Relaxed structures: TaNb2Fe8Al

In TaNb2Fe8Al, one Fe atom in 24 (site 2 of 4) was replaced by Co or Cu. All runs used one cell of 36 atoms, in which the atoms and the lattice relaxed.

TaNb2Fe8Al (P3m1), spin-polarized, relaxed in r2SCAN+rVV10:
{"group": "P3m1", "cell": {"a": 4.827, "c": 7.842}, "sites": [["Al", "1b", "1/3", "2/3", 0.4929], ["Fe", "1c", "2/3", "1/3", 0.4343], ["Fe", "1c", "2/3", "1/3", 0.9345], ["Fe", "3d", 0.0059, 0.503, 0.1837], ["Fe", "3d", 0.3302, 0.1651, 0.6829], ["Nb", "1a", 0, 0, 0.3761], ["Nb", "1b", "1/3", "2/3", 0.8679], ["Ta", "1a", 0, 0, 0.993]]}

Co substituting for Fe (site 2 of 4) in TaNb2Fe8Al (P3m1), 1 in 24, spin-polarized, relaxed in r2SCAN:
{"group": "P31m", "cell": {"a": 8.385, "c": 7.862}, "sites": [["Al", "3c", 0, 0.6667, 0.4929], ["Co", "1a", 0, 0, 0.9341], ["Fe", "1a", 0, 0, 0.4343], ["Fe", "2b", "1/3", "2/3", 0.4343], ["Fe", "2b", "1/3", "2/3", 0.9343], ["Fe", "3c", 0, 0.1679, 0.6842], ["Fe", "3c", 0, 0.831, 0.182], ["Fe", "6d", 0.1636, 0.6667, 0.1841], ["Fe", "6d", 0.165, 0.4983, 0.6829], ["Nb", "3c", 0, 0.3332, 0.3761], ["Nb", "3c", 0, 0.6659, 0.8689], ["Ta", "3c", 0, 0.3343, 0.9921]]}

Co substituting for Fe (site 2 of 4) in TaNb2Fe8Al (P3m1), 1 in 24, spin-polarized, relaxed in PBEsol (doubtful):
{"group": "P31m", "cell": {"a": 8.087, "c": 7.725}, "sites": [["Al", "3c", 0, 0.3337, 0.5086], ["Co", "1a", 0, 0, 0.06], ["Fe", "1a", 0, 0, 0.5644], ["Fe", "2b", "1/3", "2/3", 0.0584], ["Fe", "2b", "1/3", "2/3", 0.5643], ["Fe", "3c", 0, 0.1707, 0.8152], ["Fe", "3c", 0, 0.8302, 0.318], ["Fe", "6d", 0.1625, 0.4964, 0.8159], ["Fe", "6d", 0.1636, 0.6664, 0.3175], ["Nb", "3c", 0, 0.3334, 0.1448], ["Nb", "3c", 0, 0.6673, 0.6263], ["Ta", "3c", 0, 0.6673, 0.9985]]}

Co substituting for Fe (site 2 of 4) in TaNb2Fe8Al (P3m1), 1 in 24, spin-polarized, relaxed in r2SCAN+rVV10:
{"group": "P31m", "cell": {"a": 8.358, "c": 7.837}, "sites": [["Al", "3c", 0, 0.3333, 0.4928], ["Co", "1a", 0, 0, 0.9343], ["Fe", "1a", 0, 0, 0.4343], ["Fe", "2b", "1/3", "2/3", 0.4342], ["Fe", "2b", "1/3", "2/3", 0.9345], ["Fe", "3c", 0, 0.169, 0.1822], ["Fe", "3c", 0, 0.8321, 0.6842], ["Fe", "6d", 0.1635, 0.4968, 0.1841], ["Fe", "6d", 0.1649, 0.6667, 0.6828], ["Nb", "3c", 0, 0.334, 0.8686], ["Nb", "3c", 0, 0.6668, 0.376], ["Ta", "3c", 0, 0.6658, 0.9924]]}

Cu substituting for Fe (site 2 of 4) in TaNb2Fe8Al (P3m1), 1 in 24, spin-polarized, relaxed in r2SCAN:
{"group": "P31m", "cell": {"a": 8.366, "c": 7.888}, "sites": [["Al", "3c", 0, 0.3336, 0.5068], ["Cu", "1a", 0, 0, 0.0659], ["Fe", "1a", 0, 0, 0.5649], ["Fe", "2b", "1/3", "2/3", 0.0655], ["Fe", "2b", "1/3", "2/3", 0.566], ["Fe", "3c", 0, 0.1693, 0.8142], ["Fe", "3c", 0, 0.8309, 0.3185], ["Fe", "6d", 0.1637, 0.4968, 0.8162], ["Fe", "6d", 0.1647, 0.6666, 0.3174], ["Nb", "3c", 0, 0.3328, 0.1323], ["Nb", "3c", 0, 0.6672, 0.6245], ["Ta", "3c", 0, 0.6668, 0.0067]]}

Cu substituting for Fe (site 2 of 4) in TaNb2Fe8Al (P3m1), 1 in 24, spin-polarized, relaxed in PBEsol:
{"group": "P31m", "cell": {"a": 8.134, "c": 7.741}, "sites": [["Al", "3c", 0, 0.665, 0.4904], ["Cu", "1a", 0, 0, 0.9351], ["Fe", "1a", 0, 0, 0.4361], ["Fe", "2b", "1/3", "2/3", 0.4349], ["Fe", "2b", "1/3", "2/3", 0.9399], ["Fe", "3c", 0, 0.1698, 0.6795], ["Fe", "3c", 0, 0.8301, 0.1872], ["Fe", "6d", 0.1632, 0.6653, 0.1835], ["Fe", "6d", 0.1643, 0.4986, 0.6838], ["Nb", "3c", 0, 0.3324, 0.3762], ["Nb", "3c", 0, 0.6664, 0.8543], ["Ta", "3c", 0, 0.3341, 0.0028]]}

Cu substituting for Fe (site 2 of 4) in TaNb2Fe8Al (P3m1), 1 in 24, spin-polarized, relaxed in r2SCAN+rVV10:
{"group": "P31m", "cell": {"a": 8.337, "c": 7.862}, "sites": [["Al", "3c", 0, 0.3336, 0.4932], ["Cu", "1a", 0, 0, 0.9341], ["Fe", "1a", 0, 0, 0.435], ["Fe", "2b", "1/3", "2/3", 0.4339], ["Fe", "2b", "1/3", "2/3", 0.9347], ["Fe", "3c", 0, 0.1693, 0.1858], ["Fe", "3c", 0, 0.831, 0.6814], ["Fe", "6d", 0.1638, 0.4968, 0.1838], ["Fe", "6d", 0.1647, 0.6667, 0.6827], ["Nb", "3c", 0, 0.3327, 0.8674], ["Nb", "3c", 0, 0.6672, 0.3754], ["Ta", "3c", 0, 0.667, 0.9936]]}
